Relaxed structures: amorphous Hf90Lu10 oxynitride with 50% N

A learned potential made each cell by melting and quenching, and DFT then relaxed it at 0 K.

A cell of the glass, with its volume free (Hf35Lu4N30O31), relaxed in r2SCAN+rVV10:
100
Lattice="10.8407 0 0 0 10.8407 0 0 0 10.8407" pbc="T T T"
Hf 1.411 5.301 0.094
O 7.71 8.707 0.129
O 10.374 8.743 0.101
N 10.399 1.226 0.576
N 2.453 6.96 0.61
O 7.892 3.184 0.667
N 5.064 7.714 0.671
Hf 4.038 3.044 0.761
O 5.29 4.847 0.819
Hf 6.573 1.059 0.943
Hf 4.17 9.54 0.942
Hf 9.254 10.223 1.093
Hf 1.22 8.57 1.322
N 8.309 6.358 1.418
N 0.172 4.27 1.517
O 2.887 4.533 1.52
O 2.55 1.798 1.736
Hf 7.149 4.725 1.911
Hf 6.891 7.871 1.861
Hf 9.714 2.625 1.951
Hf 4.02 6.336 1.967
O 5.53 10.545 2.149
O 8.235 1.076 2.325
O 5.454 2.485 2.255
N 10.817 10.022 2.483
N 2.771 9.402 2.617
N 8.116 9.3 2.723
N 0.475 7.36 2.856
Hf 1.718 3.541 2.964
Hf 10.188 5.609 2.958
O 5.273 8.159 3.201
Hf 1.542 0.302 3.305
N 8.622 4.064 3.347
N 0.328 2.066 3.437
N 6.177 5.776 3.444
Hf 9.727 8.53 3.649
N 3.157 6.538 3.863
Hf 8.228 0.193 4.191
Hf 5.002 2.364 4.225
O 3.336 3.564 4.249
N 0.654 4.704 4.232
Hf 5.001 9.991 4.159
Hf 2.06 8.219 4.302
N 3.665 0.757 4.399
O 9.06 6.7 4.449
N 6.385 0.608 4.865
Hf 7.596 5.042 4.927
Hf 4.995 6.938 4.895
N 1.242 10.389 5.157
Lu 10.516 3.03 5.381
N 9.304 9.452 5.393
N 6.37 3.375 5.488
O 3.645 8.778 5.452
N 9.044 1.396 5.632
Hf 1.99 5.428 5.618
O 5.946 8.687 5.682
O 1.04 7.194 5.754
Hf 2.646 0.905 6.178
O 6.336 6.08 6.195
O 3.886 5.675 6.341
Hf 10.444 10.755 6.52
Lu 9.877 7.586 6.604
O 0.856 1.751 6.723
Hf 7.201 1.38 6.78
O 8.744 5.486 6.805
Hf 5.101 4.082 6.991
N 0.852 4.476 7.041
N 3.598 2.586 7.102
Hf 4.733 9.132 7.306
O 0.248 9.082 7.602
N 3.266 10.64 7.783
N 6.053 10.693 7.769
O 8.774 0.149 7.979
Hf 7.15 6.478 8
N 6.11 2.547 8.082
Hf 1.997 3.275 8.288
O 3.217 8.045 8.406
Lu 9.987 4.626 8.453
N 8.566 7.971 8.485
O 8.633 2.935 8.573
O 5.872 8.014 8.602
N 5.711 5.139 8.723
Hf 1.852 9.488 8.743
Hf 4.677 1.24 8.809
O 0.584 0.416 9.017
Hf 7.421 9.703 9.052
O 2.695 4.884 9.421
Hf 9.646 1.403 9.466
O 0.334 3.059 9.499
O 8.177 5.463 9.542
Hf 6.939 3.688 9.58
Lu 4.232 6.611 9.631
O 10.781 6.14 9.845
N 3.064 2.187 9.946
N 8.023 0.395 10.449
Hf 9.095 7.192 10.382
O 5.632 2.37 10.522
O 5.234 10.734 10.46
Hf 1.563 1.066 10.781
N 2.3 9.968 10.757

A cell of the glass, with its volume free (Hf34Lu4N30O29), relaxed in r2SCAN+rVV10:
97
Lattice="10.7367 0 0 0 10.7367 0 0 0 10.7367" pbc="T T T"
Hf 3.781 2.741 0.058
O 8.577 3.064 0.113
Hf 0.482 8.338 0.379
O 6.698 8.556 0.456
Lu 1.59 0.79 0.587
Hf 7.587 1.266 0.552
Lu 10.691 3.673 1.096
N 2.41 3.929 1.145
Hf 7.189 4.264 1.06
Hf 5.6 6.899 1.133
Hf 4.805 10.114 1.071
O 8.857 10.69 1.361
N 3.869 1.196 1.47
N 1.522 6.677 1.754
O 9.627 7.815 1.832
N 1.116 9.744 1.922
O 6.632 2.375 1.993
N 4.245 8.235 2.104
O 0.25 1.812 2.184
Hf 7.99 9.006 2.225
O 5.81 5.176 2.317
N 8.779 4.692 2.459
O 6.897 7.423 2.838
N 6.235 10.153 2.854
Hf 10.422 0.06 3.025
Hf 2.415 4.99 2.953
Hf 2.237 8.357 2.98
Hf 4.788 2.11 3.178
Hf 10.335 6.448 3.153
N 0.599 4.517 3.731
Hf 7.188 5.675 3.935
Hf 5.257 8.459 3.926
O 8.872 1.423 4.029
Hf 9.275 3.374 4.049
N 3.698 3.674 3.965
O 3.437 1.026 4.23
N 8.891 9.524 4.161
N 0.656 7.873 4.298
O 2.92 6.385 4.432
O 0.714 0.624 4.593
N 3.376 9.065 4.642
Hf 7.214 0.044 4.716
O 5.966 1.687 4.756
Hf 1.983 2.34 4.883
N 9.053 6.268 4.884
N 5.737 6.585 5.094
N 7.644 3.99 5.202
O 10.6 2.842 5.562
Hf 4.1 5.17 5.694
Hf 9.922 8.141 5.741
N 5.864 9.569 5.749
Hf 3.918 10.652 5.903
Hf 9.919 0.822 6.035
Hf 0.575 4.883 6.027
Hf 2.348 7.865 6.055
N 2.341 4.027 6.353
Hf 6.623 2.647 6.49
N 7.87 0.866 6.637
N 2.439 1.353 6.597
N 0.777 6.775 6.768
Hf 8.245 5.346 6.885
Hf 5.699 7.725 6.897
N 10.61 9.78 6.877
N 5.052 3.908 7.027
N 3.849 6.839 7.184
O 5.097 1.205 7.394
O 9.073 7.177 7.448
N 2.842 9.47 7.4
Hf 3.407 2.821 7.727
N 10.042 4.595 7.71
O 10.507 1.401 7.903
N 6.786 6.395 7.935
O 7.636 3.594 8.033
Hf 1.667 0.263 8.152
O 7.715 9.214 8.233
Hf 6.48 0.017 8.345
Hf 10.659 6.514 8.643
O 5.352 8.923 8.622
Lu 9.57 10.059 8.789
Hf 9.52 2.853 8.909
Lu 5.469 5.021 9.001
Hf 3.439 8.256 9.058
O 8.192 1.017 9.325
O 3.325 4.284 9.288
N 2.804 1.569 9.399
Hf 7.638 7.576 9.483
N 1.615 7.364 9.619
N 9.615 7.971 9.87
O 0.695 10.136 9.903
O 0.314 5.098 10.191
O 0.178 2.283 10.264
O 4.22 6.586 10.337
O 6.022 0.333 10.403
O 5.671 3.383 10.475
O 3.353 9.603 10.518
Hf 2.26 5.605 10.579
N 6.986 5.908 10.63

A cell of the glass, with its volume free (Hf35Lu4N30O31), relaxed in r2SCAN+rVV10:
100
Lattice="10.9309 0 0 0 10.9309 0 0 0 10.9309" pbc="T T T"
N 8.061 1.831 0.093
O 3.754 5.58 0.06
Hf 3.254 7.685 0.344
N 6.953 4.446 0.358
N 10.692 9.685 0.517
Hf 1.391 0.328 0.646
N 4.702 2.947 0.605
N 4.901 9.853 0.642
O 1.523 3.783 0.714
Hf 9.197 0.251 0.826
O 1.417 6.92 0.764
Hf 6.523 8.634 0.834
Hf 5.305 5.24 1.398
N 2.296 9.357 1.351
O 4.994 7.278 1.48
Hf 8.032 3.242 1.628
O 2.975 0.975 1.786
O 0.03 1.385 1.933
Hf 0.591 8.365 1.933
Hf 4.442 2.326 2.52
N 9.694 4.175 2.451
Hf 3.82 10.152 2.48
Hf 0.749 3.537 2.582
O 8.414 0.183 2.725
O 7.219 8.51 2.724
O 6.965 5.734 2.896
N 4.541 4.344 3.031
N 6.695 2.655 3.1
O 10.215 7.116 3.226
O 5.205 0.551 3.318
O 10.852 9.819 3.375
N 1.582 5.076 3.583
Hf 8.802 5.669 3.643
O 2.71 2.636 3.736
O 1.753 8.014 3.708
Lu 10.148 0.876 3.903
Lu 8.967 8.891 3.934
O 4.664 8.951 3.889
Hf 6.964 0.891 4.334
O 2.676 10.846 4.318
Hf 6.247 4.278 4.392
Hf 6.104 7.648 4.428
O 0.19 2.741 4.579
Hf 3.249 4.534 4.733
Hf 0.896 6.513 4.75
O 8.604 1.883 5.016
N 4.936 6.089 5.014
O 8.119 7.266 5.058
Hf 1.258 9.485 5.057
N 8.134 4.573 5.234
Hf 1.926 1.602 5.364
O 8.225 10.297 5.379
Lu 4.267 10.135 5.734
N 0.292 0.315 5.848
Hf 9.623 3.305 5.899
N 10.651 8.332 5.939
N 5.346 3.535 6.031
O 10.573 5.299 6.058
N 5.828 0.755 6.155
N 2.3 5.947 6.165
N 2.642 3.258 6.4
N 5.723 8.469 6.373
N 2.655 8.731 6.417
Hf 4.004 7.084 6.548
Hf 9.742 10.196 6.93
Hf 9.422 6.961 7.041
N 2.899 0.694 7.071
Hf 4.445 2.104 7.269
Hf 1.295 4.458 7.284
Hf 6.154 4.594 7.603
Hf 6.881 10.752 7.647
N 10.801 2.84 7.671
N 8.652 0.743 7.987
N 7.793 5.995 8.033
N 8.475 8.747 7.973
O 5.059 6.286 8.053
Hf 1.474 8.334 8.086
Hf 6.58 7.731 8.233
Hf 1.173 0.876 8.378
N 0.279 9.915 8.513
O 7.491 3.379 8.639
N 10.834 7.007 8.626
N 4.752 3.57 8.821
O 5.543 0.996 8.901
O 5.859 9.496 8.951
O 1.867 4.742 9.123
Hf 9.322 2.324 9.185
N 3.079 8.533 9.43
Hf 4.157 10.343 9.744
N 2.535 0.852 9.909
Hf 9.742 8.657 9.854
Hf 6.164 2.616 10.116
O 9.629 4.219 10.132
Hf 8.148 5.598 10.057
O 10.713 1.19 10.184
O 6.782 7.234 10.303
Hf 3.207 3.764 10.37
Lu 0.361 5.501 10.497
O 9.462 6.913 10.925
O 8.122 9.663 10.912

A cell of the glass, with its volume free (Hf34Lu4N30O29), relaxed in r2SCAN+rVV10:
97
Lattice="10.864 0 0 0 10.864 0 0 0 10.864" pbc="T T T"
Hf 10.413 3.071 0.057
O 4.437 4.733 0.239
O 6.269 6.952 0.252
N 0.412 9.789 0.519
N 8.918 1.423 0.719
N 6.355 10.028 0.652
O 3.241 7.085 0.772
Lu 7.442 5.187 0.896
N 1.015 1.823 1.064
N 9.594 4.548 1.127
Hf 4.985 8.561 1.132
N 3.162 9.837 1.188
N 5.281 1.851 1.592
N 10.832 7.075 1.585
Hf 1.698 8.388 1.685
Hf 9.292 8.519 1.724
Hf 10.435 0.392 1.811
Hf 7.119 0.596 1.925
Hf 4.073 5.754 2.102
O 8.15 7.019 2.346
O 5.952 4.96 2.45
Lu 3.885 0.227 2.787
O 0.947 4.557 2.752
Hf 10.046 5.546 2.825
N 8.722 10.401 2.782
N 5.09 7.431 2.947
Hf 1.411 2.657 3.047
O 0.522 9.439 3.084
O 2.47 7.042 3.291
Lu 5.291 3.122 3.38
O 3.489 4.465 3.458
O 5.795 10.567 3.472
O 10.758 1.401 3.572
N 3.176 1.909 3.836
N 7.358 2.25 3.886
O 8.3 5.111 3.872
Hf 6.877 6.721 4.002
O 3.053 9.607 4.391
Hf 8.774 0.907 4.611
Lu 1.908 5.403 4.663
Hf 3.851 7.811 4.66
O 10.64 5.481 4.892
Hf 0.911 9.646 5.039
O 1.321 3.32 5.094
O 6.065 5.198 5.141
O 8.347 7.759 5.092
Hf 7.843 3.756 5.329
O 5.739 8.155 5.322
Hf 5.657 10.188 5.419
Hf 2.751 1.997 5.832
O 9.955 10.372 5.843
N 9.483 2.361 5.921
O 3.513 6.22 5.926
N 0.833 7.847 5.994
N 7.216 0.33 6.068
N 1.53 0.391 6.207
Hf 9.697 6.91 6.215
N 4.297 0.525 6.361
Hf 10.668 3.927 6.478
N 8.961 5.042 6.843
Hf 5.066 5.032 6.927
N 6.628 3.504 7.015
Hf 8.268 9.665 7.137
N 3.892 3.242 7.214
O 1.26 5.224 7.176
O 3.332 8.527 7.201
Hf 10.727 0.935 7.398
Hf 5.59 1.83 7.361
Hf 1.982 7.082 7.557
O 1.064 2.638 7.656
Hf 2.86 10.383 7.662
N 9.266 8 7.912
N 6.677 9.147 8.245
N 6.142 5.935 8.454
Hf 7.882 4.359 8.557
O 3.333 5.673 8.551
N 9.237 10.779 8.554
Hf 2.329 3.846 8.692
N 1.081 10.703 8.827
N 9.39 2.815 9.033
N 3.721 0.114 9.348
N 6.164 1.394 9.255
O 0.847 7.463 9.263
Hf 7.66 7.509 9.265
Hf 10.487 9.237 9.445
Hf 5.58 10.19 9.58
Hf 8.23 1.32 9.669
N 8.679 5.762 9.797
Hf 4.688 6.398 9.874
O 0.779 4.518 9.996
O 4.576 8.406 9.962
O 3.049 2.581 10.054
O 6.859 3.65 10.358
Hf 10.488 6.189 10.536
Hf 2.11 0.318 10.62
N 9.005 8.336 10.64
Hf 5.042 2.721 10.676

A cell of the glass, with its volume free (Hf34Lu3N29O29), relaxed in r2SCAN+rVV10:
95
Lattice="10.6282 0 0 0 10.6282 0 0 0 10.6282" pbc="T T T"
O 10.319 0.713 0.131
Hf 9.061 2.381 0.124
Hf 7.521 5.613 0.083
N 4.387 0.901 0.25
Hf 9.782 8.04 0.197
Hf 2.856 2.355 0.251
Hf 7.024 9.847 0.26
N 10.322 3.939 0.744
Hf 1.542 5.227 0.746
Hf 4.46 7.19 0.805
Hf 6.055 1.986 1.117
O 4.533 3.362 1.106
O 0.798 8.915 1.325
N 7.262 4.049 1.421
O 8.851 6.487 1.479
N 8.572 9.285 1.55
N 2.067 0.96 1.76
O 3.539 5.636 1.825
O 2.019 3.603 1.972
Hf 3.919 10.545 2.032
N 6.097 10.55 2.036
Hf 0.051 0.182 2.057
O 8.87 1.263 2.241
O 5.839 6.64 2.256
O 0.969 6.423 2.366
N 3.598 8.534 2.427
Hf 5.372 4.529 2.582
Lu 9.214 4.554 2.563
O 6.011 2.515 3.076
Hf 8.943 7.797 3.061
Hf 1.524 8.256 3.18
Hf 7.731 10.484 3.333
Hf 2.238 2.236 3.473
N 10.349 9.25 3.63
Lu 2.391 5.289 3.692
O 3.722 0.861 3.837
Hf 5.111 7.966 3.801
O 0.632 1.119 4.044
O 3.9 3.77 3.959
N 7.251 8.317 4.083
O 8.891 3.198 4.182
N 9.164 6.149 4.334
O 1.21 3.716 4.602
Hf 7.107 2.711 4.725
N 6.484 4.713 4.735
N 4.168 6.477 4.829
O 1.491 6.858 4.835
N 6.411 0.583 4.94
O 8.907 0.485 5.071
O 1.985 9.293 5.09
Hf 7.413 6.535 5.286
O 4.512 9.02 5.448
Hf 0.14 10.129 5.483
Lu 10.303 2.642 5.64
Hf 4.575 0.423 5.656
Hf 4.606 4.54 5.836
Hf 10.458 6.215 6.02
Hf 3.008 7.742 6.182
O 10.209 8.299 6.228
N 4.212 2.437 6.399
Hf 7.555 0.234 6.694
O 1.064 1.326 6.789
N 7.556 2.415 6.853
N 8.467 6.435 7.007
N 10.22 4.384 7.055
O 3.003 4.67 7.115
O 1.446 6.817 7.333
N 7.111 8.915 7.277
O 9.492 10.496 7.406
Hf 7.972 4.413 7.484
N 5.804 4.563 7.581
N 5.348 0.374 7.705
Hf 2.483 2.7 7.706
O 4.347 6.956 7.692
Hf 5.693 2.425 7.942
Hf 8.959 8.38 7.868
O 2.816 9.096 8.043
Hf 6.02 7.733 8.651
Hf 0.336 0.504 8.824
Hf 4.043 5.164 8.872
O 10.127 2.355 8.971
Hf 1.576 7.724 9.025
N 2.311 1.142 9.129
O 4.216 3.067 9.142
Hf 10.55 4.447 9.142
Hf 4.013 10.435 9.115
N 0.009 9.026 9.199
N 8.356 4.31 9.404
N 2.016 4.045 9.596
N 7.944 7.847 9.749
N 0.225 6.375 10.012
N 5.614 6.063 10.05
N 5.157 8.876 10.136
O 2.92 6.644 10.18
N 7.303 1.185 10.271

A cell of the glass, with its volume free (Hf35Lu4N30O31), relaxed in r2SCAN+rVV10:
100
Lattice="10.8261 0 0 0 10.8261 0 0 0 10.8261" pbc="T T T"
O 2.579 0.112 0.005
N 3.106 8.026 0.204
O 10.546 0.542 0.308
O 5.55 3.445 0.402
O 8.291 9.137 0.398
O 3.61 5.138 0.481
N 2.302 2.747 0.629
N 5.897 6.839 0.741
Hf 8.041 6.986 0.78
O 5.483 9.765 0.791
N 7.283 1.215 1.205
Hf 9.071 0.048 1.622
Hf 1.896 4.639 1.568
Hf 4.484 8.188 1.621
O 8.369 5.005 1.658
Hf 5.209 5.187 1.738
Hf 0.719 8.386 1.813
Hf 2.443 1.039 1.881
O 0.005 3.975 1.903
N 9.655 7.25 2.05
Hf 5.975 0.15 2.415
Lu 7.913 2.954 2.556
O 1.299 6.504 2.629
O 2.198 9.818 2.565
N 4.159 1.163 2.855
N 10.303 9.665 2.852
O 9.464 1.428 3.01
O 4.197 6.616 3.002
Hf 10.002 5.477 3.11
N 6.079 4.15 3.203
O 3.103 3.914 3.273
O 4.766 9.456 3.325
N 7.522 9.984 3.337
O 6.863 7.154 3.499
O 1.372 1.428 3.626
Hf 8.751 8.303 3.665
O 6.622 1.578 4.07
Hf 4.845 2.69 4.216
Hf 10.462 0.188 4.44
Hf 3.036 10.441 4.382
N 8.61 3.996 4.468
N 0.55 4.755 4.573
Hf 6.991 5.365 4.587
Lu 2.252 6.363 4.64
Hf 5.237 8.002 4.685
Hf 1.825 3.207 4.778
N 9.196 6.552 4.823
N 3.283 8.42 5.198
N 9.271 9.395 5.401
Hf 7.466 10.502 5.391
N 3.501 1.589 5.601
N 1.301 10.398 5.588
O 9.072 1.101 5.758
Hf 7.705 2.635 5.799
N 5.956 3.759 5.797
O 5.571 6.352 5.882
O 0.804 7.403 5.9
Hf 9.914 4.949 6.047
N 6.27 9.023 6.05
N 2.892 4.581 6.141
O 0.765 2.77 6.525
O 6.494 1.077 6.675
Hf 9.749 7.937 6.668
Hf 2.15 8.712 6.876
Hf 1.729 0.937 7.054
Hf 4.785 4.791 7.062
N 8.734 3.609 7.246
O 8.399 6.341 7.189
Hf 4.7 1.275 7.611
Hf 6.688 7.762 7.626
Hf 1.721 4.116 7.831
O 0.249 5.494 7.793
N 3.182 10.462 7.776
O 0.241 8.638 8.095
N 0.167 0.572 8.432
N 3 7.674 8.418
N 8.294 8.831 8.359
Hf 9.422 2.08 8.505
O 5.298 3.087 8.481
N 5.955 5.834 8.521
N 2.686 2.285 8.597
Hf 7.794 4.956 8.609
O 3.336 4.952 8.84
N 5.504 8.498 9.121
N 8.261 0.596 9.367
O 0.152 3.14 9.396
Hf 9.892 9.863 9.387
N 5.336 0.522 9.466
Lu 1.164 7.171 9.5
Hf 3.781 9.723 9.616
Hf 4.39 6.739 9.678
N 8.274 3.344 9.846
Hf 6.873 9.865 9.859
Hf 1.254 1.479 10.021
O 8.8 6.134 9.988
Hf 3.842 3.38 10.096
Hf 6.767 2.014 10.209
O 0.185 8.66 10.743
Lu 9.954 4.438 10.82
O 1.004 5.496 10.78
